Relaxed structures from a DFT study of a regular O atom near the interface of amorphous SiO2 on amorphous InGaZnO4

They can include metastable forms and reference structures, such as a clean host or a free molecule. Learned potentials proposed many of the starting structures, and made any amorphous part.

A reaction's end (Ga20HIn20O150Si35Zn20, charge +1), relaxed in r2SCAN:
246
Lattice="11 0 0 0 11 0 0 0 26.3236" pbc="T T T"
O 6.876 4.519 0.003
Si 9.32 10.056 0.123
O 4.726 10.255 0.102
O 7.626 9.934 0.186
O 6.719 1.859 0.399
O 9.765 0.521 0.495
O 1.54 7.436 0.518
Zn 8.839 2.122 0.567
O 4.641 3.713 0.571
Zn 0.427 5.755 0.594
Ga 6.278 0.123 0.729
O 2.151 2.47 0.734
O 2.061 10.38 0.827
In 5.388 5.769 0.91
O 9.517 6.009 0.99
O 6.579 7.477 1.167
O 9.995 9.003 1.193
In 8.574 7.559 1.861
Ga 0.922 8.685 1.885
Zn 3.01 3.835 1.964
In 1.887 0.969 2.2
O 9.061 3.2 2.159
O 1.065 4.681 2.189
O 6.073 10.761 2.501
O 4.308 5.366 2.675
Zn 4.653 9.336 2.674
O 2.756 8.414 2.809
Ga 10.703 3.55 2.856
O 0.015 7.423 3.078
O 6.013 2.8 3.159
O 0.727 10.169 3.196
O 3.515 10.9 3.305
O 0.45 1.955 3.352
Zn 7.864 2.398 3.388
O 3.137 2.506 3.452
Zn 3.704 6.955 3.736
O 8.164 8.511 3.671
Ga 5.563 4.469 3.775
O 7.017 5.6 3.881
Zn 0.839 5.842 3.874
Zn 7.411 10.259 3.877
In 5.027 1.177 4.006
Ga 2.293 9.777 4.122
O 8.567 0.801 4.245
O 5.157 8.2 4.276
O 10.388 4.464 4.499
In 10.651 0.533 4.684
In 9.976 8.104 4.739
O 2.443 6.102 4.938
Zn 6.846 7.36 4.867
Ga 2.544 2.17 5.176
In 8.422 4.882 5.299
O 6.172 10.887 5.287
O 1.735 0.515 5.423
O 4.771 4.549 5.439
O 7.258 3.151 5.582
O 2.676 8.983 5.697
O 8.617 6.885 5.837
O 4.246 1.847 5.92
O 10.35 9.775 5.859
Zn 5.089 9.301 5.983
O 0.208 6.965 6.076
O 10.102 1.782 6.333
O 1.863 3.525 6.287
Zn 10.871 3.567 6.333
Ga 3.177 4.932 6.306
In 7.909 1.286 6.351
Ga 1.949 7.443 6.426
H 9.046 10.1 6.538
Ga 5.648 3.508 6.741
O 6.259 7.917 6.96
O 9.424 4.663 7.245
O 8.276 10.341 7.164
In 2.101 10.464 7.264
O 3.088 6.381 7.436
Ga 10.012 6.466 7.443
O 6.148 1.811 7.631
O 4.282 10.135 7.589
Ga 4.519 0.968 7.666
O 6.574 4.895 7.684
Zn 10.597 9.259 7.83
O 3.995 3.87 7.889
Ga 7.609 8.735 7.889
O 1.502 8.547 8.053
O 2.766 1.246 8.23
Zn 10.355 1.52 8.348
Zn 5.618 6.6 8.347
O 9.256 7.967 8.293
O 8.482 2.153 8.463
Ga 2.372 3.01 8.455
O 0.384 10.893 8.484
Ga 7.966 3.999 8.593
O 0.402 6.037 8.705
O 0.529 3.16 8.767
In 2.264 6.966 9.373
Ga 6.799 1.496 9.47
O 4.334 7.678 9.482
O 6.941 9.265 9.523
O 5.035 0.726 9.722
Ga 10.78 4.61 9.678
Zn 4.835 4.127 9.816
In 4.813 9.629 9.786
O 6.626 3.326 9.934
O 8.946 4.926 9.886
O 3.126 3.067 10.24
Zn 0.986 9.816 10.177
O 6.287 6.178 10.393
O 3.49 5.588 10.556
O 2.871 10.164 10.79
O 7.668 0.75 10.909
O 10.305 10.46 10.868
In 3.182 1.178 11.015
O 1.375 8.047 11.037
In 8.378 9.705 10.967
Ga 7.931 5.885 11.179
O 0.539 5.018 11.317
Ga 4.778 6.762 11.311
O 9.772 2.617 11.425
Zn 2.369 4.307 11.525
O 8.959 7.35 11.636
Ga 10.572 1.007 11.878
In 7.739 2.709 11.852
O 1.29 1.66 11.977
O 4.796 8.549 12.02
In 0.136 6.962 12.326
O 5.697 2.545 12.351
Zn 10.576 3.918 12.644
O 7.596 4.708 12.566
In 2.725 8.967 12.761
O 7.594 9.517 12.872
O 3.607 1.143 13.09
O 4.566 5.769 13.062
O 9.919 0.118 13.424
O 2.191 6.914 13.367
O 2.45 4.219 13.453
Ga 5.77 9.234 13.541
Si 5.115 1.577 13.554
O 10.232 5.574 13.648
Zn 8.51 7.901 13.553
O 5.936 0.173 13.669
O 10.398 8.446 13.658
O 1.363 10.202 13.729
Zn 7.908 0.246 13.804
In 5.954 4.274 13.899
Si 3.116 5.671 13.891
In 1.909 2.092 14.009
O 8.214 2.157 14.017
O 10.854 2.729 14.139
Si 10.831 9.934 14.133
O 6.628 7.762 14.378
O 4.085 9.238 14.509
O 5.111 2.584 14.79
Si 9.466 2.598 14.985
Si 9.76 5.513 15.199
O 8.649 6.704 15.413
O 9.096 4.081 15.535
O 6.367 5.327 15.548
O 3.426 5.681 15.476
Si 6.992 6.769 15.625
O 10.368 10.06 15.696
O 2.094 2.078 15.986
O 0.04 5.743 16.136
Si 4.047 9.724 16.082
O 9.719 1.584 16.212
O 5.386 10.606 16.273
O 7.895 10.799 16.448
O 2.738 10.572 16.47
Si 9.503 0.04 16.648
Si 3.59 5.142 17.008
O 6.626 7.464 17.031
Si 2.463 1.044 17.139
O 4.399 3.768 17.059
O 4.186 8.494 17.105
Si 6.511 0.204 17.245
O 6.313 1.803 17.386
O 2.09 4.967 17.615
Si 0.579 5.538 17.637
Si 4.967 2.553 17.933
Si 5.239 7.537 17.875
O 3.789 1.444 18.002
O 4.447 6.14 17.96
O 1.261 0.954 18.215
O 9.918 10.782 18.175
O 0.574 7.016 18.302
O 10.585 4.566 18.477
O 6.464 10.55 18.728
Si 10.913 0.73 19.048
O 10.06 2.087 19.279
O 5.721 8.098 19.324
O 5.37 3.115 19.406
O 2.608 8.12 19.628
Si 10.335 3.597 19.749
Si 1.162 7.394 19.744
Si 5.866 9.621 19.906
O 3.124 4.009 20.409
O 4.345 9.985 20.352
O 0.268 0.048 20.46
O 0.168 8.409 20.517
O 1.353 6.038 20.594
O 0.654 3.522 20.666
Si 4.705 3.864 20.657
O 9.116 4.143 20.697
O 5.25 5.38 20.867
Si 3.333 8.847 20.89
Si 1.781 4.569 21.082
Si 0.604 9.744 21.338
O 6.734 9.767 21.256
O 2.175 9.608 21.726
O 4.051 7.68 21.779
O 4.962 3.021 22.014
Si 5.006 6.412 22.087
Si 8.825 3.966 22.278
O 6.476 6.953 22.448
O 7.542 3.03 22.526
O 1.934 4.664 22.683
O 10.811 9.838 22.723
Si 6.737 10.359 22.784
O 6.064 0.829 22.852
O 8.899 8.031 22.877
Si 6.106 2.427 22.98
O 10.164 3.413 22.997
O 8.539 5.397 23.06
O 8.311 10.593 23.139
Si 7.85 6.875 23.247
O 4.37 5.553 23.342
Si 9.431 9.475 23.429
O 6.046 9.375 23.846
Si 2.922 5.022 23.892
O 5.776 2.871 24.511
Si 10.566 3.404 24.57
O 2.336 6.302 24.716
O 0.732 2.315 24.824
O 2.968 3.66 24.795
O 7.565 6.915 24.859
O 9.719 9.421 25.013
O 2.814 9.046 25.087
O 2.977 0.878 25.152
O 10.893 4.888 25.189
O 9.121 3.128 25.303
Si 2.24 2.334 25.434
In 8.698 5.231 25.616
In 6.149 8.432 25.625
Si 2.733 7.527 25.698
Si 3.127 10.429 25.916
Si 5.945 3.18 26.085
O 4.289 7.233 26.167

A reaction's end (Ga20HIn20O150Si35Zn20, charge +1), relaxed in HSE06:
246
Lattice="11 0 0 0 11 0 0 0 26.3236" pbc="T T T"
Si 9.309 10.063 0.098
O 4.733 10.283 0.064
O 7.618 9.938 0.175
O 6.715 1.871 0.396
O 9.743 0.527 0.456
O 1.547 7.451 0.523
Zn 8.832 2.136 0.569
O 4.654 3.723 0.552
Zn 0.427 5.769 0.578
Ga 6.271 0.133 0.708
O 2.162 2.469 0.728
O 2.082 10.404 0.818
In 5.397 5.768 0.895
O 9.517 6.017 0.984
O 6.626 7.443 1.122
O 9.994 9.021 1.169
In 8.603 7.577 1.849
Ga 0.918 8.698 1.895
Zn 3.017 3.821 1.963
In 1.889 0.971 2.195
O 9.061 3.17 2.193
O 1.049 4.693 2.191
O 6.081 10.781 2.483
O 4.323 5.338 2.657
Zn 4.672 9.339 2.739
O 2.696 8.419 2.83
Ga 10.702 3.559 2.861
O 10.959 7.464 3.086
O 6.009 2.783 3.236
O 0.733 10.208 3.174
O 0.441 1.957 3.337
O 3.513 10.888 3.294
Zn 7.869 2.428 3.46
O 3.13 2.487 3.452
O 8.156 8.536 3.641
Zn 3.634 6.915 3.674
Ga 5.566 4.472 3.788
O 7.032 5.577 3.885
Zn 0.797 5.883 3.863
Zn 7.418 10.295 3.87
In 5.018 1.143 4.005
Ga 2.273 9.796 4.131
O 5.116 8.084 4.215
O 8.543 0.832 4.372
O 10.379 4.486 4.498
In 10.674 0.564 4.687
Zn 6.832 7.366 4.81
In 9.939 8.179 4.75
O 2.408 6.116 4.94
Ga 2.583 2.179 5.192
O 5.987 10.647 5.201
In 8.442 4.945 5.318
O 1.782 0.519 5.417
O 4.789 4.57 5.459
O 7.331 3.196 5.622
O 2.712 8.982 5.698
O 8.587 6.944 5.827
O 10.48 9.822 5.797
O 4.3 1.861 5.907
Zn 4.884 9.13 5.974
O 0.17 7.009 6.069
O 1.912 3.551 6.271
Zn 10.932 3.685 6.331
Ga 3.186 4.973 6.296
H 6.932 10.488 6.293
O 10.264 1.853 6.366
Ga 1.899 7.479 6.434
In 8.173 1.472 6.477
Ga 5.673 3.528 6.755
O 6.197 7.897 6.975
O 7.704 10.453 6.985
O 9.454 4.752 7.26
In 2.091 10.502 7.275
O 3.002 6.394 7.443
Ga 9.981 6.579 7.453
Ga 4.548 0.967 7.638
O 6.179 1.839 7.628
O 4.253 10.144 7.609
O 6.598 4.903 7.709
Zn 10.516 9.435 7.697
O 4.027 3.919 7.907
Ga 7.525 8.809 7.857
O 1.468 8.613 8.049
O 2.787 1.296 8.169
O 9.211 8.132 8.215
Zn 10.487 1.651 8.429
Zn 5.657 6.611 8.393
O 8.566 2.219 8.479
Ga 2.439 3.048 8.478
O 0.381 10.955 8.511
Ga 7.979 4.034 8.623
O 0.34 6.183 8.75
O 0.605 3.285 8.78
In 2.257 7.021 9.374
Ga 6.756 1.51 9.462
O 4.326 7.687 9.497
O 6.916 9.225 9.553
O 5.018 0.731 9.704
Ga 10.791 4.713 9.669
Zn 4.856 4.139 9.84
In 4.79 9.641 9.762
O 6.651 3.326 9.942
O 8.954 4.939 9.913
Zn 0.964 9.794 10.164
O 3.159 3.054 10.268
O 6.269 6.154 10.423
O 3.468 5.607 10.549
O 7.67 0.751 10.844
O 2.872 10.17 10.786
O 10.292 10.436 10.897
In 3.185 1.17 11.048
In 8.354 9.723 10.963
O 1.379 8.045 11.068
Ga 7.922 5.87 11.21
O 0.536 5.025 11.326
Ga 4.756 6.764 11.318
O 9.778 2.562 11.455
Zn 2.37 4.322 11.52
O 8.958 7.318 11.662
Ga 10.586 0.966 11.925
In 7.755 2.667 11.859
O 1.3 1.628 12.008
O 4.774 8.53 12.048
O 5.724 2.506 12.342
In 0.137 6.952 12.349
Zn 10.575 3.896 12.637
O 7.595 4.665 12.564
In 2.724 8.945 12.772
O 7.586 9.518 12.863
O 3.621 1.16 13.105
O 4.565 5.742 13.06
O 2.202 6.896 13.375
O 9.93 0.079 13.463
O 2.456 4.209 13.452
Ga 5.768 9.222 13.547
Si 5.137 1.569 13.557
Zn 8.511 7.906 13.553
O 5.94 0.16 13.69
O 10.244 5.548 13.658
O 10.401 8.417 13.688
O 1.368 10.151 13.75
Zn 7.912 0.213 13.877
In 5.969 4.271 13.894
Si 3.124 5.654 13.896
In 1.928 2.111 14.022
O 8.241 2.126 14.022
O 10.87 2.712 14.144
Si 10.841 9.897 14.166
O 6.655 7.775 14.403
O 4.095 9.234 14.52
O 5.147 2.59 14.776
Si 9.486 2.575 14.989
Si 9.771 5.488 15.206
O 8.661 6.675 15.418
O 9.112 4.055 15.54
O 6.372 5.33 15.53
O 3.433 5.66 15.478
Si 7.013 6.758 15.633
O 10.375 10.029 15.726
O 2.108 2.031 15.988
O 0.045 5.724 16.145
Si 4.065 9.706 16.093
O 9.743 1.561 16.213
O 5.398 10.593 16.29
O 2.757 10.539 16.498
O 7.904 10.804 16.451
Si 9.516 0.025 16.663
Si 3.6 5.132 17.01
O 6.656 7.433 17.047
O 4.394 3.75 17.062
O 4.219 8.466 17.096
Si 2.473 1.013 17.15
Si 6.519 0.198 17.258
O 6.309 1.792 17.402
O 2.101 4.974 17.617
Si 0.587 5.533 17.644
Si 4.962 2.541 17.942
Si 5.264 7.514 17.876
O 3.789 1.431 18.012
O 4.467 6.123 17.955
O 1.269 0.919 18.22
O 9.917 10.776 18.192
O 0.572 7.011 18.303
O 10.602 4.556 18.484
O 6.483 10.538 18.732
Si 10.925 0.715 19.058
O 10.088 2.079 19.279
O 5.738 8.088 19.32
O 5.357 3.108 19.41
O 2.606 8.115 19.62
Si 1.164 7.389 19.742
Si 10.347 3.588 19.753
Si 5.875 9.608 19.901
O 4.352 9.968 20.336
O 3.121 3.999 20.44
O 0.276 0.037 20.469
O 0.176 8.403 20.517
O 1.36 6.034 20.584
O 0.654 3.526 20.684
Si 4.702 3.851 20.666
O 9.116 4.119 20.685
O 5.25 5.365 20.869
Si 3.339 8.837 20.877
Si 1.779 4.573 21.096
Si 0.617 9.733 21.34
O 6.734 9.76 21.251
O 2.188 9.6 21.717
O 4.055 7.67 21.76
O 4.973 3.002 22.012
Si 5.006 6.404 22.079
Si 8.825 3.957 22.265
O 6.474 6.945 22.438
O 7.547 3.02 22.52
O 1.922 4.695 22.694
O 10.83 9.817 22.727
O 8.902 8.027 22.848
Si 6.756 10.352 22.774
O 6.08 0.818 22.852
Si 6.117 2.414 22.975
O 10.156 3.41 22.998
O 8.54 5.396 23.017
O 8.333 10.589 23.099
Si 7.857 6.867 23.217
O 4.362 5.557 23.333
Si 9.437 9.464 23.408
O 6.087 9.368 23.843
Si 2.92 5.034 23.896
O 5.786 2.861 24.501
Si 10.562 3.427 24.567
O 2.356 6.309 24.738
O 0.726 2.342 24.833
O 2.964 3.667 24.788
O 7.583 6.905 24.826
O 9.695 9.412 24.994
O 2.963 0.888 25.131
O 2.82 9.054 25.09
O 10.883 4.915 25.167
O 9.13 3.161 25.317
Si 2.238 2.342 25.428
In 8.698 5.25 25.616
In 6.179 8.425 25.614
Si 2.744 7.543 25.711
Si 3.134 10.446 25.903
Si 5.953 3.186 26.069
O 4.299 7.25 26.185
O 6.876 4.527 26.303
